Relaxed structures from a DFT study of the etch step *AlF + HF(g) → *AlF-F + H (on 1 N) (HF splitting its H-F bond) on AlN(0001), with three F for every four top Al atoms

They can include metastable forms, forms that only their symmetry keeps from distorting, and reference structures, such as a clean host or a free molecule. Many lattices were held, and may come from another functional. Learned potentials proposed many of the starting structures, and made any amorphous part.

A slab (48 Al, 10 F, 10 H and 48 N atoms), relaxed in r2SCAN+rVV10 with the first 57 atoms held:
116
Lattice="10.7517 0 0 -5.3759 9.3113 0 0 0 25" pbc="T T F"
H 1.787 0.009 6
H -0.885 1.552 6
H 1.787 3.095 6
H 7.163 3.113 6
H 4.49 4.656 6
H 1.787 6.216 6
H 7.163 6.198 6
H -0.885 7.759 6
H 1.787 9.302 6
N 7.169 0.002 7.022
N 4.48 1.552 7.022
N 9.854 1.552 7.023
N 1.793 3.105 7.023
N 7.169 3.102 7.022
N -0.896 4.656 7.022
N 4.478 4.656 7.023
N -3.583 6.209 7.022
N 1.793 6.206 7.023
N -0.898 7.759 7.023
N 4.48 7.759 7.022
N -3.583 9.309 7.023
Al 3.621 0.064 7.586
Al 0.896 1.552 7.617
Al 6.198 1.552 7.586
Al 3.621 3.04 7.586
Al -1.755 3.167 7.586
Al 0.823 4.656 7.586
Al 6.272 4.656 7.617
Al -1.755 6.144 7.586
Al 3.621 6.271 7.586
Al 0.896 7.759 7.617
Al 6.198 7.759 7.586
Al 3.621 9.248 7.586
N 3.584 0 9.481
N 8.96 0 9.481
N 0.896 1.552 9.481
N 6.272 1.552 9.481
N -1.792 3.104 9.481
N 3.584 3.104 9.481
N 0.896 4.656 9.481
N 6.272 4.656 9.481
N -1.792 6.207 9.481
N 3.584 6.207 9.481
N -4.48 7.759 9.481
N 0.896 7.759 9.481
Al 1.792 0 10.069
Al 7.168 0 10.069
Al -0.896 1.552 10.069
Al 4.48 1.552 10.069
Al 1.792 3.104 10.069
Al 7.168 3.104 10.069
Al -0.896 4.656 10.069
Al 4.48 4.656 10.069
Al -3.584 6.207 10.069
Al 1.792 6.207 10.069
Al -0.896 7.759 10.069
Al 4.48 7.759 10.069
N 4.503 1.555 11.915
N 1.773 3.073 11.906
N -0.91 4.657 11.911
N 4.461 4.675 11.939
N 7.15 6.232 11.937
N -0.868 7.741 11.936
N 7.149 0 11.989
N -0.891 1.544 11.964
N 7.169 3.11 11.951
N 1.816 6.214 11.975
N 4.48 7.759 12.035
N -3.575 9.307 11.973
Al -1.782 3.114 12.547
Al 3.57 3.09 12.464
Al 0.888 4.638 12.469
Al 6.259 4.678 12.515
Al -1.808 6.206 12.519
Al -1.748 9.309 12.514
Al 8.943 0.009 12.596
Al 0.902 1.541 12.594
Al 6.26 1.577 12.607
Al 0.899 7.74 12.631
Al 3.589 6.201 12.68
Al -4.466 7.768 12.667
N 3.729 0.002 14.349
N 3.523 3.053 14.277
N 0.857 4.571 14.281
N 6.222 4.702 14.348
N -1.765 3.166 14.425
N -1.808 6.186 14.366
N 8.797 0.239 14.48
N 0.923 1.544 14.509
N 6.231 1.665 14.531
N 0.892 7.697 14.562
N -4.357 7.782 14.599
N 3.586 6.086 14.684
Al 1.83 3.153 14.985
Al 7.2 3.264 15.004
Al 4.494 4.422 15.016
Al -0.859 4.736 14.985
Al -0.975 7.71 15.046
Al 2.003 0.075 15.069
Al 7.013 0.058 15.129
Al 4.389 1.634 15.089
Al -0.871 1.673 15.089
H 3.79 8.845 15.11
Al 1.662 6.011 15.152
Al -3.494 6.077 15.183
Al 4.881 7.177 15.533
F 2.938 1.291 16.297
F 4.989 3.299 16.331
F 7.875 4.557 16.27
F 0.051 5.74 16.301
F 2.244 4.223 16.359
F -2.044 7.773 16.446
F 5.936 6.162 16.54
F -0.793 1.916 16.742
F 4.178 8.163 16.679
F 6.733 0.08 16.778

A slab (48 Al, 10 F, 10 H and 48 N atoms), relaxed in r2SCAN+rVV10 with the first 57 atoms held:
116
Lattice="10.7517 0 0 -5.3759 9.3113 0 0 0 25" pbc="T T F"
H 1.787 0.009 6
H -0.885 1.552 6
H 1.787 3.095 6
H 7.163 3.113 6
H 4.49 4.656 6
H 1.787 6.216 6
H 7.163 6.198 6
H -0.885 7.759 6
H 1.787 9.302 6
N 7.169 0.002 7.022
N 4.48 1.552 7.022
N 9.854 1.552 7.023
N 1.793 3.105 7.023
N 7.169 3.102 7.022
N -0.896 4.656 7.022
N 4.478 4.656 7.023
N -3.583 6.209 7.022
N 1.793 6.206 7.023
N -0.898 7.759 7.023
N 4.48 7.759 7.022
N -3.583 9.309 7.023
Al 3.621 0.064 7.586
Al 0.896 1.552 7.617
Al 6.198 1.552 7.586
Al 3.621 3.04 7.586
Al -1.755 3.167 7.586
Al 0.823 4.656 7.586
Al 6.272 4.656 7.617
Al -1.755 6.144 7.586
Al 3.621 6.271 7.586
Al 0.896 7.759 7.617
Al 6.198 7.759 7.586
Al 3.621 9.248 7.586
N 3.584 0 9.481
N 8.96 0 9.481
N 0.896 1.552 9.481
N 6.272 1.552 9.481
N -1.792 3.104 9.481
N 3.584 3.104 9.481
N 0.896 4.656 9.481
N 6.272 4.656 9.481
N -1.792 6.207 9.481
N 3.584 6.207 9.481
N -4.48 7.759 9.481
N 0.896 7.759 9.481
Al 1.792 0 10.069
Al 7.168 0 10.069
Al -0.896 1.552 10.069
Al 4.48 1.552 10.069
Al 1.792 3.104 10.069
Al 7.168 3.104 10.069
Al -0.896 4.656 10.069
Al 4.48 4.656 10.069
Al -3.584 6.207 10.069
Al 1.792 6.207 10.069
Al -0.896 7.759 10.069
Al 4.48 7.759 10.069
N 4.506 1.546 11.94
N 1.798 3.077 11.921
N -0.921 4.628 11.916
N 4.463 4.67 11.927
N -3.587 6.236 11.908
N -0.872 7.768 11.936
N 1.785 0.001 11.966
N -0.893 1.557 12.001
N 7.169 3.11 11.961
N 1.785 6.218 11.956
N 4.477 7.746 11.993
N 1.788 9.309 11.998
Al 3.594 0.004 12.549
Al 3.599 3.094 12.502
Al 0.88 4.636 12.458
Al 6.265 4.691 12.487
Al -1.79 6.208 12.466
Al 0.913 1.552 12.608
Al 6.279 1.57 12.63
Al 8.942 3.11 12.626
Al 3.563 6.193 12.622
Al -4.473 7.755 12.613
Al 0.892 7.75 12.64
Al 3.584 9.301 12.611
N 3.611 3.088 14.347
N 0.835 4.57 14.265
N 6.24 4.79 14.293
N -1.773 6.193 14.283
N 3.607 0.008 14.406
N 0.952 1.579 14.532
N -4.448 7.744 14.533
N 3.598 9.299 14.506
N 6.284 1.619 14.553
N 8.926 3.132 14.604
N 3.519 6.142 14.564
N 0.867 7.716 14.587
Al 1.87 3.2 14.944
Al 4.526 4.569 14.997
Al -0.874 4.75 14.983
Al -3.468 6.174 15.031
Al -1.007 7.717 15.033
Al 7.163 0.012 15.132
Al -0.885 1.554 15.055
Al 4.451 1.568 15.073
Al 1.655 6.011 15.128
Al 4.473 7.709 15.114
Al -3.512 9.286 15.127
Al 7.037 3.329 15.151
F 5.442 3.655 16.314
F 2.264 4.349 16.307
F 7.748 4.902 16.297
F -0.016 5.708 16.302
F -2.193 7.623 16.356
F 3.84 1.474 16.642
F 7.167 0.06 16.799
F -0.606 1.432 16.792
F 4.538 7.6 16.782
F 1.334 0.183 16.857
H 0.423 0.739 16.964

A slab (48 Al, 10 F, 10 H and 48 N atoms), relaxed in r2SCAN+rVV10 with the first 57 atoms held:
116
Lattice="10.7517 0 0 -5.3759 9.3113 0 0 0 25" pbc="T T F"
H 1.787 0.009 6
H -0.885 1.552 6
H 1.787 3.095 6
H 7.163 3.113 6
H 4.49 4.656 6
H 1.787 6.216 6
H 7.163 6.198 6
H -0.885 7.759 6
H 1.787 9.302 6
N 7.169 0.002 7.022
N 4.48 1.552 7.022
N 9.854 1.552 7.023
N 1.793 3.105 7.023
N 7.169 3.102 7.022
N -0.896 4.656 7.022
N 4.478 4.656 7.023
N -3.583 6.209 7.022
N 1.793 6.206 7.023
N -0.898 7.759 7.023
N 4.48 7.759 7.022
N -3.583 9.309 7.023
Al 3.621 0.064 7.586
Al 0.896 1.552 7.617
Al 6.198 1.552 7.586
Al 3.621 3.04 7.586
Al -1.755 3.167 7.586
Al 0.823 4.656 7.586
Al 6.272 4.656 7.617
Al -1.755 6.144 7.586
Al 3.621 6.271 7.586
Al 0.896 7.759 7.617
Al 6.198 7.759 7.586
Al 3.621 9.248 7.586
N 3.584 0 9.481
N 8.96 0 9.481
N 0.896 1.552 9.481
N 6.272 1.552 9.481
N -1.792 3.104 9.481
N 3.584 3.104 9.481
N 0.896 4.656 9.481
N 6.272 4.656 9.481
N -1.792 6.207 9.481
N 3.584 6.207 9.481
N -4.48 7.759 9.481
N 0.896 7.759 9.481
Al 1.792 0 10.069
Al 7.168 0 10.069
Al -0.896 1.552 10.069
Al 4.48 1.552 10.069
Al 1.792 3.104 10.069
Al 7.168 3.104 10.069
Al -0.896 4.656 10.069
Al 4.48 4.656 10.069
Al -3.584 6.207 10.069
Al 1.792 6.207 10.069
Al -0.896 7.759 10.069
Al 4.48 7.759 10.069
N 1.78 3.077 11.932
N -0.916 4.631 11.906
N 4.446 4.663 11.933
N 1.801 6.232 11.942
N 7.152 6.218 11.929
N -0.865 7.729 11.923
N 7.148 0.014 11.998
N -0.871 1.553 11.978
N 4.487 1.574 11.958
N 7.169 3.102 11.967
N 4.493 7.772 11.984
N -3.568 9.303 11.964
Al 0.881 4.653 12.465
Al 6.238 4.667 12.494
Al -1.791 6.181 12.502
Al -1.747 9.285 12.505
Al 8.956 0.019 12.583
Al 0.929 1.534 12.635
Al 6.256 1.579 12.631
Al -1.78 3.103 12.592
Al 3.549 3.116 12.569
Al 3.581 6.219 12.582
Al 0.894 7.75 12.63
Al -4.456 7.763 12.609
N 0.85 4.671 14.256
N 6.175 4.691 14.32
N -1.817 6.116 14.328
N -1.629 9.231 14.325
N 8.956 0.037 14.466
N 3.496 3.133 14.454
N 8.962 3.09 14.507
N 3.591 6.243 14.495
N 0.983 1.489 14.565
N 6.225 1.65 14.618
N -4.422 7.742 14.566
N 0.907 7.724 14.558
Al 4.331 1.555 15.001
Al 7.169 3.289 15.006
Al 1.769 6.074 15.041
Al 7.223 6.085 14.978
Al 4.493 7.792 14.997
Al 7.147 0.019 15.107
Al -0.833 1.571 15.083
Al 1.68 3.245 15.136
Al 4.438 4.638 15.068
Al -0.81 4.673 15.122
Al -0.95 7.581 15.097
Al -3.311 9.257 15.128
F 0.137 3.371 16.283
F 7.712 4.704 16.27
F 2.252 4.833 16.308
F -0.297 6.072 16.296
F -2.375 7.908 16.314
F 3.128 1.255 16.357
F 4.907 4.348 16.664
F 7.182 0.012 16.786
F 9.858 1.054 16.835
F 4.476 8.075 16.759
H 4.393 9.269 16.927

A slab (48 Al, 10 F, 10 H and 48 N atoms), relaxed in r2SCAN+rVV10 with the first 57 atoms held:
116
Lattice="10.7517 0 0 -5.3759 9.3113 0 0 0 25" pbc="T T F"
H 1.787 0.009 6
H -0.885 1.552 6
H 1.787 3.095 6
H 7.163 3.113 6
H 4.49 4.656 6
H 1.787 6.216 6
H 7.163 6.198 6
H -0.885 7.759 6
H 1.787 9.302 6
N 7.169 0.002 7.022
N 4.48 1.552 7.022
N 9.854 1.552 7.023
N 1.793 3.105 7.023
N 7.169 3.102 7.022
N -0.896 4.656 7.022
N 4.478 4.656 7.023
N -3.583 6.209 7.022
N 1.793 6.206 7.023
N -0.898 7.759 7.023
N 4.48 7.759 7.022
N -3.583 9.309 7.023
Al 3.621 0.064 7.586
Al 0.896 1.552 7.617
Al 6.198 1.552 7.586
Al 3.621 3.04 7.586
Al -1.755 3.167 7.586
Al 0.823 4.656 7.586
Al 6.272 4.656 7.617
Al -1.755 6.144 7.586
Al 3.621 6.271 7.586
Al 0.896 7.759 7.617
Al 6.198 7.759 7.586
Al 3.621 9.248 7.586
N 3.584 0 9.481
N 8.96 0 9.481
N 0.896 1.552 9.481
N 6.272 1.552 9.481
N -1.792 3.104 9.481
N 3.584 3.104 9.481
N 0.896 4.656 9.481
N 6.272 4.656 9.481
N -1.792 6.207 9.481
N 3.584 6.207 9.481
N -4.48 7.759 9.481
N 0.896 7.759 9.481
Al 1.792 0 10.069
Al 7.168 0 10.069
Al -0.896 1.552 10.069
Al 4.48 1.552 10.069
Al 1.792 3.104 10.069
Al 7.168 3.104 10.069
Al -0.896 4.656 10.069
Al 4.48 4.656 10.069
Al -3.584 6.207 10.069
Al 1.792 6.207 10.069
Al -0.896 7.759 10.069
Al 4.48 7.759 10.069
N 4.505 1.581 11.933
N 7.18 3.087 11.942
N -0.936 4.647 11.924
N 4.467 4.677 11.932
N -3.597 6.234 11.905
N -0.874 7.766 11.929
N 1.785 0.002 11.966
N -0.87 1.56 11.998
N 1.806 3.084 11.957
N 1.773 6.2 11.965
N 4.47 7.74 11.979
N 1.795 9.291 11.983
Al 3.611 0.023 12.487
Al 0.85 4.631 12.506
Al 6.277 4.67 12.472
Al -1.815 6.22 12.502
Al 6.283 1.549 12.58
Al 0.927 1.552 12.637
Al 3.612 3.127 12.57
Al 8.953 3.111 12.624
Al 3.552 6.188 12.63
Al 0.888 7.737 12.615
Al 6.265 7.75 12.591
Al 3.603 9.305 12.582
N 3.661 0.066 14.314
N 0.746 4.554 14.326
N 6.309 4.688 14.261
N -1.859 6.276 14.328
N 6.3 1.527 14.492
N 3.653 3.165 14.455
N 6.258 7.763 14.506
N 3.617 9.297 14.466
N 1.005 1.544 14.62
N 8.923 3.112 14.555
N 3.485 6.163 14.564
N 0.852 7.719 14.57
Al 1.869 3.231 15.004
Al 7.063 3.188 15.04
Al -1.031 7.776 14.977
Al -3.425 9.216 15.003
Al 1.814 9.284 14.998
Al -0.87 1.561 15.107
Al 4.487 1.595 15.065
Al 4.658 4.681 15.138
Al -1.024 4.792 15.096
Al 1.607 5.999 15.13
Al 7.14 6.125 15.125
Al 4.463 7.696 15.081
F 5.751 3.39 16.309
F -2.652 4.983 16.297
F -0.023 5.863 16.313
F 5.538 5.954 16.286
F -2.475 8.041 16.268
F 2.21 4.417 16.362
F 4.013 1.324 16.663
F 9.862 1.537 16.786
F 4.047 8.008 16.834
F 2.07 9.162 16.76
H 3.144 8.636 16.927
